Relaxed structures from a DFT study of Al at the coincidence interface of Mo(110) with O-terminated α-quartz SiO2(0001)

They can include metastable forms and reference structures, such as a clean host or a free molecule. Learned potentials proposed many of the starting structures, and made any amorphous part.

A periodic cell (AlMo101O72Si30), relaxed in r2SCAN with the first 35 atoms held:
204
Lattice="-5.4572 7.7176 0 -11.8239 -5.1451 0 0.0711 -0.8247 23.7967" pbc="T T T"
Mo -11.497 -1.322 0.016
Mo -6.066 6.372 0.036
Mo -10.755 -3.882 0.142
Mo -14.227 -1.244 0.085
Mo -3.311 -1.147 0.101
Mo -9.755 1.146 0.109
Mo -10.728 4.047 0.104
Mo -8.928 -1.288 0.152
Mo -15.163 1.236 0.177
Mo -4.249 1.394 0.173
Mo -5.194 3.97 0.153
Si -12.531 -2.792 21.05
Si -7.523 -2.19 21.165
Si -2.848 -1.933 21.163
Si -14.877 1.474 21.179
Si -10.098 1.715 21.177
Si -5.642 1.717 21.191
O -11.284 -2.181 21.86
O -13.486 1.748 22.001
O -7.02 1.66 22.048
O -8.462 -3.113 22.134
O -4.182 -2.129 22.053
O -1.855 1.932 22.136
O -6.837 -1.115 22.19
O -10.925 0.724 22.181
O -9.459 2.805 22.216
O -1.784 -1.354 22.317
O -4.506 1.902 22.337
O -16.039 1.476 22.351
Mo -13.236 3.101 23.634
Mo -7.103 0.399 23.694
Mo -1.542 0.508 23.728
Mo -12.432 0.595 23.664
Mo -7.851 2.904 23.659
Mo -5.852 -2.061 23.792
Mo -11.583 2.623 2.142
Mo -11.581 -5.106 2.206
Mo -9.721 -2.566 2.224
Mo -13.32 0.017 2.226
Mo -10.664 0.046 2.242
Mo -7.888 -0.004 2.246
Mo -5.204 0.037 2.206
Mo -14.246 2.588 2.199
Mo -8.794 2.592 2.157
Mo -6.121 2.616 2.204
Mo -3.341 2.596 2.224
Mo -9.714 5.158 2.216
Mo -7.02 5.18 2.209
Mo -12.468 -2.542 2.251
Mo -7.017 -2.51 2.251
Mo -2.428 0.028 2.281
Mo -4.253 5.176 2.262
Mo -9.738 1.327 4.44
Mo -10.622 3.878 4.436
Mo -7.912 3.884 4.448
Mo -10.624 -3.838 4.466
Mo -11.538 -1.273 4.471
Mo -6.081 -1.274 4.452
Mo -3.369 -1.258 4.464
Mo -14.272 -1.25 4.474
Mo -8.827 -1.243 4.464
Mo -15.181 1.319 4.451
Mo -12.447 1.319 4.459
Mo -7.004 1.315 4.452
Mo -4.277 1.313 4.471
Mo -1.545 1.314 4.457
Mo -13.349 3.881 4.453
Mo -5.186 3.88 4.465
Mo -6.084 6.446 4.474
Mo -12.45 -2.54 6.648
Mo -11.534 -5.111 6.669
Mo -9.711 -2.554 6.681
Mo -6.996 -2.546 6.682
Mo -13.371 0.026 6.666
Mo -10.635 0.035 6.682
Mo -7.906 0.021 6.675
Mo -5.178 0.035 6.684
Mo -2.441 0.023 6.681
Mo -14.273 2.598 6.689
Mo -11.548 2.604 6.697
Mo -8.818 2.607 6.687
Mo -6.094 2.604 6.69
Mo -3.367 2.606 6.679
Mo -9.724 5.164 6.692
Mo -6.998 5.172 6.694
Mo -4.265 5.171 6.697
Mo -10.62 -3.801 8.898
Mo -14.283 -1.278 8.914
Mo -6.073 -1.288 8.918
Mo -3.376 -1.273 8.924
Mo -11.521 -1.206 8.875
Mo -8.849 -1.227 8.919
Mo -15.18 1.315 8.929
Mo -12.449 1.315 8.889
Mo -9.706 1.327 8.931
Mo -7.017 1.338 8.911
Mo -4.229 1.277 8.901
Mo -1.561 1.279 8.871
Mo -6.088 6.463 8.887
Mo -13.378 3.888 8.974
Mo -10.627 3.874 8.954
Mo -7.921 3.901 8.961
Mo -5.165 3.893 8.959
Al -12.46 -2.523 10.882
Mo -11.537 2.464 10.943
Mo -7.001 5.334 10.941
Mo -7.887 -0.026 10.98
Mo -5.195 0.06 10.961
Mo -11.494 -5.056 11.053
Mo -7.09 -2.386 11.124
Mo -13.402 0.024 11.09
Mo -5.993 2.429 11.061
Mo -4.296 5.166 11.143
Mo -9.663 -2.519 11.245
Mo -2.239 0.169 11.247
Mo -14.245 2.616 11.151
Mo -3.453 2.592 11.233
Mo -8.807 2.74 11.247
Mo -10.845 -0.101 11.301
Mo -9.774 5.006 11.255
O -4.03 -0.808 12.476
O -10.14 -4.176 12.589
O -14.756 -0.886 12.594
O -9.007 0.798 12.551
O -12.706 2.821 12.66
O -7.222 2.84 12.729
O -5.821 5.046 12.667
O -5.839 -2.748 12.83
O -10.187 -1.382 12.949
O -0.61 0.008 12.919
O -2.964 1.405 12.901
O -12.496 0.168 12.987
Si -3.687 0.209 13.726
Si -11.908 3.751 13.729
Si -6.485 3.958 13.662
Si -11.141 -4.77 13.809
Si -13.593 -0.706 13.79
Si -9.308 -0.276 13.766
O -12.974 -2.112 14.255
O -15.72 1.722 14.361
O -7.988 -0.894 14.469
O -10.738 2.944 14.512
O -5.314 3.239 14.505
O -4.967 0.658 14.596
O -2.667 -0.521 14.725
O -7.525 4.629 14.687
O -7.513 -3.441 14.831
O -10.173 0.414 14.929
O -11.494 -3.936 15.146
O -14.216 -0.137 15.163
Si -5.415 1.947 15.464
Si -12.495 -2.765 15.648
Si -7.791 -2.049 15.598
Si -10.53 1.808 15.649
Si -8.083 5.836 15.583
Si -15.231 0.989 15.705
O -4.103 -2.312 16.042
O -6.918 1.723 15.98
O -4.694 5.505 16.445
O -9.122 -2.185 16.472
O -11.88 1.595 16.479
O -1.922 1.862 16.531
O -11.681 -1.756 16.614
O -6.572 -1.716 16.584
O -9.356 2.209 16.681
O -4.494 2.235 16.738
O -14.444 1.934 16.756
O -7.187 6.145 16.881
Si -5.129 -1.973 17.233
Si -7.881 1.917 17.258
Si -10.334 -1.911 17.491
Si -3.106 2.339 17.53
Si -13.043 1.822 17.56
Si -5.728 6.068 17.551
O -11.593 -5.361 18.049
O -4.69 -0.607 17.959
O -14.741 -1.302 18.08
O -7.794 0.573 18.156
O -7.443 3.176 18.169
O -10.557 4.521 18.287
O -10.102 -0.562 18.355
O -12.79 3.198 18.373
O -10.414 -3.128 18.53
O -13.059 0.597 18.608
O -3.215 1.377 18.819
O -5.806 5.116 18.838
Si -10.957 -4.462 19.22
Si -8.78 -0.168 19.207
Si -13.911 -0.595 19.277
Si -4.066 0.087 19.266
Si -11.525 3.673 19.265
Si -6.694 3.904 19.398
O -12.975 -1.704 19.948
O -8.187 -1.515 19.859
O -10.845 2.366 19.907
O -2.996 -0.871 19.981
O -15.195 2.561 20.028
O -5.659 2.944 20.156
O -12.132 -4.151 20.274
O -5.273 0.421 20.293
O -14.856 0.03 20.437
O -8.99 0.812 20.449
O -6.402 -3.141 20.535
O -7.77 4.422 20.487

A periodic cell (Mo101O72Si30), relaxed in r2SCAN with the first 35 atoms held:
203
Lattice="-5.4572 7.7176 0 -11.8239 -5.1451 0 0.0711 -0.8247 23.7967" pbc="T T T"
Mo -11.497 -1.322 0.016
Mo -6.066 6.372 0.036
Mo -10.755 -3.882 0.142
Mo -14.227 -1.244 0.085
Mo -3.311 -1.147 0.101
Mo -9.755 1.146 0.109
Mo -10.728 4.047 0.104
Mo -8.928 -1.288 0.152
Mo -15.163 1.236 0.177
Mo -4.249 1.394 0.173
Mo -5.194 3.97 0.153
Si -12.531 -2.792 21.05
Si -7.523 -2.19 21.165
Si -2.848 -1.933 21.163
Si -14.877 1.474 21.179
Si -10.098 1.715 21.177
Si -5.642 1.717 21.191
O -11.284 -2.181 21.86
O -13.486 1.748 22.001
O -7.02 1.66 22.048
O -8.462 -3.113 22.134
O -4.182 -2.129 22.053
O -1.855 1.932 22.136
O -6.837 -1.115 22.19
O -10.925 0.724 22.181
O -9.459 2.805 22.216
O -1.784 -1.354 22.317
O -4.506 1.902 22.337
O -16.039 1.476 22.351
Mo -13.236 3.101 23.634
Mo -7.103 0.399 23.694
Mo -1.542 0.508 23.728
Mo -12.432 0.595 23.664
Mo -7.851 2.904 23.659
Mo -5.852 -2.061 23.792
Mo -11.586 2.62 2.143
Mo -11.581 -5.104 2.209
Mo -9.724 -2.565 2.227
Mo -13.322 0.015 2.231
Mo -10.667 0.045 2.244
Mo -7.89 -0.004 2.249
Mo -5.203 0.038 2.209
Mo -14.249 2.587 2.201
Mo -8.795 2.593 2.156
Mo -6.12 2.617 2.205
Mo -3.339 2.595 2.226
Mo -9.715 5.158 2.215
Mo -7.018 5.183 2.21
Mo -12.469 -2.542 2.256
Mo -7.02 -2.511 2.251
Mo -2.427 0.03 2.283
Mo -4.253 5.176 2.264
Mo -9.743 1.322 4.439
Mo -10.624 3.879 4.436
Mo -7.916 3.882 4.448
Mo -10.631 -3.837 4.474
Mo -14.269 -1.252 4.481
Mo -11.544 -1.277 4.481
Mo -6.081 -1.272 4.45
Mo -3.368 -1.254 4.463
Mo -8.836 -1.243 4.465
Mo -15.183 1.319 4.46
Mo -12.448 1.318 4.462
Mo -7.008 1.314 4.45
Mo -4.273 1.313 4.473
Mo -1.544 1.316 4.466
Mo -13.355 3.884 4.454
Mo -5.185 3.876 4.465
Mo -6.086 6.446 4.476
Mo -11.547 -5.098 6.685
Mo -12.453 -2.541 6.698
Mo -9.726 -2.55 6.699
Mo -7.003 -2.549 6.672
Mo -13.363 0.012 6.685
Mo -10.645 0.028 6.7
Mo -7.911 0.02 6.67
Mo -5.181 0.034 6.678
Mo -2.438 0.028 6.696
Mo -14.279 2.599 6.687
Mo -11.553 2.598 6.688
Mo -8.821 2.606 6.68
Mo -6.093 2.606 6.68
Mo -3.358 2.6 6.695
Mo -9.729 5.164 6.684
Mo -6.998 5.176 6.684
Mo -4.263 5.169 6.695
Mo -10.622 -3.809 8.926
Mo -14.287 -1.274 8.94
Mo -6.08 -1.285 8.901
Mo -3.371 -1.261 8.912
Mo -8.863 -1.234 8.913
Mo -15.184 1.317 8.901
Mo -12.458 1.311 8.883
Mo -9.72 1.312 8.921
Mo -7.018 1.336 8.894
Mo -4.224 1.282 8.899
Mo -10.627 3.873 8.942
Mo -7.929 3.899 8.945
Mo -5.175 3.903 8.934
Mo -6.086 6.464 8.876
Mo -11.568 -1.261 9.018
Mo -1.523 1.327 9.002
Mo -13.373 3.876 8.95
Mo -5.21 0.032 10.945
Mo -11.539 2.465 10.95
Mo -7.011 5.324 10.941
Mo -11.491 -5.117 11.027
Mo -7.884 0.004 10.962
Mo -5.974 2.441 11.044
Mo -7.121 -2.396 11.099
Mo -13.42 0.077 11.051
Mo -14.243 2.588 11.141
Mo -4.294 5.198 11.126
Mo -9.573 -2.478 11.231
Mo -10.81 -0.014 11.209
Mo -2.268 0.074 11.166
Mo -3.535 2.541 11.21
Mo -8.8 2.773 11.257
Mo -9.776 4.973 11.263
O -10.201 -4.114 12.514
O -14.702 -0.958 12.502
O -4.116 -0.838 12.497
O -8.937 0.818 12.567
O -12.726 2.725 12.698
O -7.194 2.858 12.71
O -5.806 5.074 12.674
O -5.895 -2.802 12.793
O -0.635 0.116 12.841
O -2.964 1.372 12.824
O -10.169 -1.369 12.878
O -12.438 -0.001 12.864
Si -13.577 -0.763 13.726
Si -9.307 -0.275 13.735
Si -3.683 0.198 13.692
Si -11.946 3.712 13.725
Si -6.466 3.971 13.656
Si -11.168 -4.707 13.762
O -13.041 -2.154 14.293
O -15.745 1.775 14.296
O -8.008 -0.906 14.467
O -10.755 2.953 14.525
O -5.295 3.245 14.495
O -4.931 0.672 14.594
O -2.64 -0.527 14.677
O -7.515 4.62 14.684
O -7.554 -3.456 14.816
O -10.204 0.407 14.882
O -14.191 -0.061 15.037
O -11.498 -3.924 15.135
Si -5.392 1.954 15.457
Si -7.802 -2.062 15.59
Si -15.216 1.034 15.624
Si -10.528 1.794 15.634
Si -8.063 5.846 15.562
Si -12.506 -2.776 15.674
O -4.08 -2.291 16.039
O -6.891 1.716 15.978
O -4.657 5.528 16.39
O -9.12 -2.183 16.485
O -11.86 1.574 16.49
O -11.683 -1.75 16.612
O -6.562 -1.742 16.555
O -1.899 1.826 16.587
O -9.336 2.18 16.648
O -14.42 1.956 16.691
O -4.473 2.247 16.73
O -7.152 6.163 16.848
Si -5.124 -1.979 17.221
Si -7.869 1.9 17.246
Si -10.338 -1.907 17.495
Si -13.044 1.826 17.538
Si -3.102 2.33 17.55
Si -5.692 6.06 17.514
O -4.708 -0.613 17.964
O -11.562 -5.381 18.05
O -14.734 -1.306 18.08
O -7.791 0.553 18.144
O -7.453 3.157 18.17
O -10.551 4.508 18.27
O -10.11 -0.557 18.359
O -12.791 3.201 18.356
O -10.424 -3.126 18.529
O -13.086 0.61 18.596
O -3.244 1.38 18.841
O -5.782 5.08 18.78
Si -10.955 -4.464 19.221
Si -8.782 -0.168 19.205
Si -13.914 -0.591 19.276
Si -4.084 0.079 19.272
Si -11.526 3.671 19.254
Si -6.686 3.898 19.38
O -8.202 -1.513 19.867
O -10.857 2.366 19.912
O -12.973 -1.695 19.952
O -3.007 -0.871 19.983
O -15.192 2.571 20.037
O -5.657 2.941 20.152
O -12.139 -4.15 20.266
O -5.29 0.411 20.301
O -14.862 0.031 20.435
O -8.987 0.826 20.438
O -6.403 -3.13 20.517
O -7.751 4.436 20.472

A slab (AlMo100O72Si30, net moment 3.5 μB), relaxed in r2SCAN with the first 35 atoms held:
203
Lattice="-5.4572 7.7176 0 -11.8239 -5.1451 0 0 0 35.64" pbc="T T F"
Si -12.531 -2.792 15.338
Si -7.523 -2.19 15.453
Si -14.877 1.474 15.468
Si -10.098 1.715 15.466
Si -5.642 1.717 15.479
Si -8.305 5.784 15.452
O -11.284 -2.181 16.149
O -13.486 1.748 16.289
O -7.02 1.66 16.337
O -9.639 5.588 16.342
O -8.462 -3.113 16.423
O -1.855 1.932 16.425
O -6.837 -1.115 16.478
O -10.925 0.724 16.47
O -9.459 2.805 16.505
O -16.039 1.476 16.639
O -4.506 1.902 16.625
O -7.241 6.363 16.605
Mo -7.851 2.904 17.947
Mo -13.236 3.101 17.922
Mo -7.103 0.399 17.982
Mo -1.542 0.508 18.017
Mo -12.432 0.595 17.952
Mo -11.426 -2.147 18.101
Mo -5.852 -2.061 18.081
Mo -5.995 5.548 18.121
Mo -8.857 -2.112 18.238
Mo -9.684 0.322 18.194
Mo -16.141 3.01 18.227
Mo -5.123 3.145 18.238
Mo -2.332 3.076 18.17
Mo -10.656 3.222 18.189
Mo -8.697 5.745 18.187
Mo -15.092 0.411 18.263
Mo -4.177 0.569 18.258
O -3.88 0.289 6.491
O -6.859 4.262 6.544
O -13.824 -0.547 6.61
O -9.391 -0.781 6.689
O -11.231 -4.001 6.814
O -12.013 2.924 6.921
O -3.333 3.767 7.003
O -8.001 1.274 7.317
O -9.923 -3.282 7.421
O -9.956 5.662 7.538
O -5.908 -2.202 7.773
Si -3.972 -0.497 7.882
Si -8.97 0.087 7.991
O -8.26 2.531 7.99
Si -6.903 3.516 7.964
Si -13.982 -1.157 8.093
Si -11.82 3.933 8.133
Si -10.669 -4.45 8.262
O -5.564 2.692 8.345
O -15.461 1.847 8.549
O -13.083 -2.356 8.65
O -2.561 -0.825 8.642
O -10.204 0.738 8.815
O -4.868 0.252 9.014
O -13.181 4.333 8.968
O -8.112 -0.752 9.072
O -10.793 3.3 9.224
O -7.203 4.45 9.263
O -14.234 -0.26 9.405
O -11.476 -4.1 9.623
Si -5.307 1.691 9.576
Si -7.911 5.78 9.809
Si -7.825 -2.082 9.921
Si -15.126 0.992 9.877
Si -10.449 1.889 9.912
Si -12.44 -2.866 10.034
O -9.356 5.406 10.409
O -6.642 1.542 10.452
O -4.194 2.334 10.566
O -4.633 5.592 10.606
O -6.487 -1.938 10.801
O -11.576 -1.733 10.808
O -11.697 1.451 10.845
O -14.294 1.871 10.946
O -9.184 2.037 10.907
O -9.027 -2.304 10.969
O -1.723 1.795 11.101
O -7.074 6.387 11.057
Si -5.056 -2.097 11.481
Si -7.753 1.779 11.565
Si -3.106 2.329 11.739
Si -5.654 6.103 11.741
Si -10.323 -1.904 11.811
Si -12.938 1.744 11.807
O -4.792 -0.74 12.314
O -16.899 2.286 12.414
O -2.979 3.82 12.371
O -7.727 0.449 12.498
O -7.44 3.042 12.529
O -10.474 4.39 12.548
O -12.763 3.137 12.631
O -10.125 -0.534 12.66
O -10.542 -3.06 12.906
O -13.061 0.55 12.896
O -3.478 1.389 12.997
O -5.82 5.047 12.954
Si -13.953 -0.615 13.542
Si -8.799 -0.183 13.512
Si -4.158 0.046 13.539
Si -11.521 3.65 13.52
Si -10.945 -4.451 13.56
Si -6.673 3.888 13.647
O -8.305 -1.534 14.227
O -13.036 -1.719 14.263
O -3.034 -0.809 14.323
O -10.913 2.357 14.258
O -15.162 2.642 14.402
O -5.639 2.991 14.503
O -12.146 -4.183 14.613
O -5.335 0.403 14.608
O -14.884 0.047 14.709
O -8.981 0.843 14.734
O -7.734 4.464 14.744
O -11.862 4.625 14.754
Mo -11.515 1.795 20.227
Mo -8.725 1.765 20.247
Mo -12.398 -3.367 20.341
Mo -9.655 -3.393 20.31
Mo -13.25 -0.811 20.316
Mo -10.596 -0.782 20.329
Mo -7.82 -0.831 20.332
Mo -5.131 -0.787 20.292
Mo -14.176 1.76 20.284
Mo -6.05 1.795 20.29
Mo -3.266 1.77 20.312
Mo -9.641 4.335 20.304
Mo -12.406 4.379 20.338
Mo -6.946 4.357 20.297
Mo -4.181 4.354 20.347
Mo -5.145 6.933 20.297
Mo -2.355 -0.796 20.368
Mo -8.763 -2.068 22.55
Mo -6.012 -2.095 22.532
Mo -15.111 0.492 22.545
Mo -9.672 0.498 22.519
Mo -6.933 0.483 22.535
Mo -13.288 3.059 22.536
Mo -10.556 3.056 22.523
Mo -7.842 3.055 22.541
Mo -5.113 3.05 22.549
Mo -8.754 5.636 22.544
Mo -11.472 -2.106 22.563
Mo -12.373 0.489 22.551
Mo -4.206 0.486 22.554
Mo -1.475 0.484 22.554
Mo -16.016 3.055 22.553
Mo -2.374 3.067 22.563
Mo -6.013 5.623 22.558
Mo -8.751 1.773 24.744
Mo -12.375 -3.367 24.798
Mo -9.657 -3.379 24.783
Mo -13.293 -0.804 24.774
Mo -10.568 -0.802 24.798
Mo -7.839 -0.8 24.752
Mo -5.112 -0.797 24.774
Mo -2.374 -0.798 24.788
Mo -14.207 1.772 24.777
Mo -11.478 1.77 24.761
Mo -6.02 1.774 24.758
Mo -3.289 1.77 24.779
Mo -12.385 4.34 24.759
Mo -9.662 4.344 24.756
Mo -6.933 4.348 24.766
Mo -4.198 4.343 24.787
Mo -5.11 6.916 24.783
Mo -8.738 -2.102 27.007
Mo -6.026 -2.083 26.987
Mo -15.113 0.479 26.99
Mo -12.398 0.494 27.009
Mo -9.661 0.473 26.99
Mo -6.949 0.505 27.02
Mo -4.197 0.495 27
Mo -1.472 0.487 27.036
Mo -2.355 3.045 27.039
Mo -16.042 3.063 27.044
Mo -13.299 3.053 26.992
Mo -10.551 3.054 27.028
Mo -7.832 3.064 26.976
Mo -5.108 3.061 26.996
Mo -8.751 5.642 27.017
Mo -6.021 5.621 27.018
Mo -11.48 -2.088 27.051
Mo -9.577 -3.364 29.097
Mo -7.753 -0.818 29.13
Mo -5.133 -0.824 29.141
Mo -2.424 -0.818 29.085
Mo -13.326 -0.714 29.099
Mo -10.479 -0.682 29.085
Mo -5.952 1.738 29.119
Mo -14.185 1.758 29.148
Mo -11.522 1.829 29.117
Mo -3.334 1.758 29.112
Mo -7.002 4.241 29.13
Mo -4.215 4.348 29.123
Mo -9.695 4.369 29.121
Mo -5.116 6.785 29.096
Mo -12.439 4.361 29.151
Al -8.735 1.781 29.31

A slab (AlMo100O72Si30, net moment 3.5 μB), relaxed in r2SCAN with the first 35 atoms held:
203
Lattice="-5.4572 7.7176 0 -11.8239 -5.1451 0 0 0 35.64" pbc="T T F"
Si -12.531 -2.792 15.338
Si -7.523 -2.19 15.453
Si -14.877 1.474 15.468
Si -10.098 1.715 15.466
Si -5.642 1.717 15.479
Si -8.305 5.784 15.452
O -11.284 -2.181 16.149
O -13.486 1.748 16.289
O -7.02 1.66 16.337
O -9.639 5.588 16.342
O -8.462 -3.113 16.423
O -1.855 1.932 16.425
O -6.837 -1.115 16.478
O -10.925 0.724 16.47
O -9.459 2.805 16.505
O -16.039 1.476 16.639
O -4.506 1.902 16.625
O -7.241 6.363 16.605
Mo -7.851 2.904 17.947
Mo -13.236 3.101 17.922
Mo -7.103 0.399 17.982
Mo -1.542 0.508 18.017
Mo -12.432 0.595 17.952
Mo -11.426 -2.147 18.101
Mo -5.852 -2.061 18.081
Mo -5.995 5.548 18.121
Mo -8.857 -2.112 18.238
Mo -9.684 0.322 18.194
Mo -16.141 3.01 18.227
Mo -5.123 3.145 18.238
Mo -2.332 3.076 18.17
Mo -10.656 3.222 18.189
Mo -8.697 5.745 18.187
Mo -15.092 0.411 18.263
Mo -4.177 0.569 18.258
O -3.886 0.286 6.491
O -6.86 4.26 6.543
O -13.827 -0.551 6.609
O -9.39 -0.782 6.69
O -11.234 -4.004 6.814
O -12.021 2.921 6.924
O -3.335 3.763 7.005
O -8.001 1.273 7.317
O -9.923 -3.287 7.415
O -9.959 5.66 7.541
O -5.912 -2.203 7.771
Si -3.975 -0.499 7.883
Si -8.971 0.088 7.991
O -8.26 2.531 7.99
Si -6.903 3.516 7.964
Si -13.982 -1.159 8.093
Si -11.826 3.933 8.133
Si -10.669 -4.452 8.261
O -5.564 2.691 8.345
O -15.461 1.845 8.549
O -13.081 -2.357 8.649
O -2.563 -0.824 8.641
O -10.206 0.74 8.814
O -4.871 0.251 9.015
O -13.185 4.334 8.97
O -8.114 -0.75 9.075
O -10.796 3.301 9.224
O -7.203 4.451 9.262
O -14.233 -0.262 9.405
O -11.473 -4.1 9.623
Si -5.307 1.69 9.577
Si -7.911 5.781 9.809
Si -7.826 -2.08 9.923
Si -15.125 0.99 9.876
Si -10.45 1.89 9.911
Si -12.439 -2.867 10.034
O -9.355 5.405 10.409
O -6.641 1.544 10.454
O -4.193 2.334 10.564
O -4.632 5.591 10.606
O -6.485 -1.938 10.8
O -11.575 -1.733 10.808
O -11.697 1.451 10.846
O -14.293 1.871 10.945
O -9.184 2.038 10.905
O -9.025 -2.302 10.973
O -1.722 1.795 11.101
O -7.072 6.388 11.055
Si -5.056 -2.097 11.481
Si -7.754 1.779 11.565
Si -3.105 2.329 11.738
Si -5.654 6.102 11.741
Si -10.323 -1.904 11.812
Si -12.938 1.744 11.807
O -4.792 -0.74 12.314
O -16.899 2.284 12.415
O -2.979 3.819 12.37
O -7.73 0.449 12.497
O -7.442 3.041 12.531
O -10.474 4.389 12.548
O -12.763 3.137 12.631
O -10.127 -0.534 12.663
O -10.543 -3.06 12.906
O -13.062 0.55 12.896
O -3.477 1.389 12.996
O -5.821 5.046 12.953
Si -13.953 -0.615 13.542
Si -8.8 -0.183 13.512
Si -4.158 0.046 13.539
Si -11.521 3.65 13.52
Si -10.946 -4.451 13.56
Si -6.674 3.887 13.647
O -8.305 -1.534 14.227
O -13.037 -1.719 14.263
O -3.034 -0.809 14.323
O -10.913 2.356 14.258
O -15.162 2.643 14.402
O -5.639 2.99 14.502
O -12.146 -4.183 14.613
O -5.335 0.403 14.608
O -14.885 0.048 14.709
O -8.981 0.842 14.735
O -7.734 4.464 14.744
O -11.863 4.625 14.755
Mo -11.514 1.797 20.229
Mo -8.724 1.763 20.241
Mo -12.398 -3.366 20.339
Mo -9.654 -3.391 20.312
Mo -13.25 -0.81 20.316
Mo -10.595 -0.782 20.33
Mo -7.817 -0.83 20.334
Mo -5.131 -0.787 20.291
Mo -14.179 1.758 20.285
Mo -6.049 1.795 20.291
Mo -3.263 1.769 20.312
Mo -9.64 4.336 20.302
Mo -12.408 4.379 20.334
Mo -6.947 4.356 20.295
Mo -5.144 6.934 20.296
Mo -2.354 -0.795 20.372
Mo -4.183 4.351 20.351
Mo -8.758 -2.071 22.545
Mo -6.006 -2.097 22.536
Mo -15.111 0.493 22.544
Mo -12.379 0.489 22.545
Mo -9.669 0.498 22.515
Mo -6.933 0.483 22.536
Mo -10.556 3.049 22.514
Mo -5.11 3.048 22.548
Mo -13.286 3.061 22.535
Mo -7.842 3.057 22.538
Mo -8.755 5.636 22.546
Mo -11.467 -2.097 22.564
Mo -4.205 0.488 22.557
Mo -1.474 0.486 22.562
Mo -16.021 3.055 22.557
Mo -2.373 3.066 22.567
Mo -6.014 5.62 22.567
Mo -12.384 4.342 24.748
Mo -12.384 -3.372 24.802
Mo -9.655 -3.378 24.786
Mo -13.293 -0.803 24.774
Mo -10.567 -0.802 24.785
Mo -7.838 -0.795 24.753
Mo -5.105 -0.795 24.77
Mo -2.371 -0.789 24.784
Mo -14.207 1.771 24.775
Mo -11.468 1.773 24.761
Mo -8.746 1.777 24.754
Mo -6.01 1.775 24.771
Mo -3.293 1.777 24.782
Mo -9.653 4.345 24.765
Mo -4.197 4.347 24.798
Mo -6.924 4.351 24.758
Mo -5.101 6.921 24.781
Mo -11.484 -2.08 27.044
Mo -8.74 -2.098 27.009
Mo -6.028 -2.079 26.995
Mo -15.105 0.485 26.988
Mo -12.392 0.497 27.007
Mo -9.659 0.477 27.014
Mo -6.924 0.49 27.001
Mo -4.169 0.474 27.044
Mo -1.451 0.51 27
Mo -7.823 3.039 27.006
Mo -16.039 3.074 27.043
Mo -13.288 3.054 26.999
Mo -10.566 3.069 27.005
Mo -5.111 3.077 26.992
Mo -2.36 3.054 27.044
Mo -8.755 5.602 26.968
Mo -6.043 5.65 27.044
Mo -9.569 -3.338 29.101
Mo -10.543 -0.777 29.085
Mo -7.821 -0.76 29.131
Mo -5.182 -0.829 29.117
Mo -13.319 -0.688 29.113
Mo -14.171 1.763 29.136
Mo -11.443 1.833 29.129
Mo -8.755 1.772 29.131
Mo -5.986 1.772 29.141
Mo -3.397 1.791 29.094
Mo -12.399 4.35 29.125
Mo -6.892 4.266 29.128
Mo -9.61 4.401 29.122
Mo -5.036 6.817 29.104
Al -2.426 -0.87 29.223
Mo -4.208 4.377 29.151
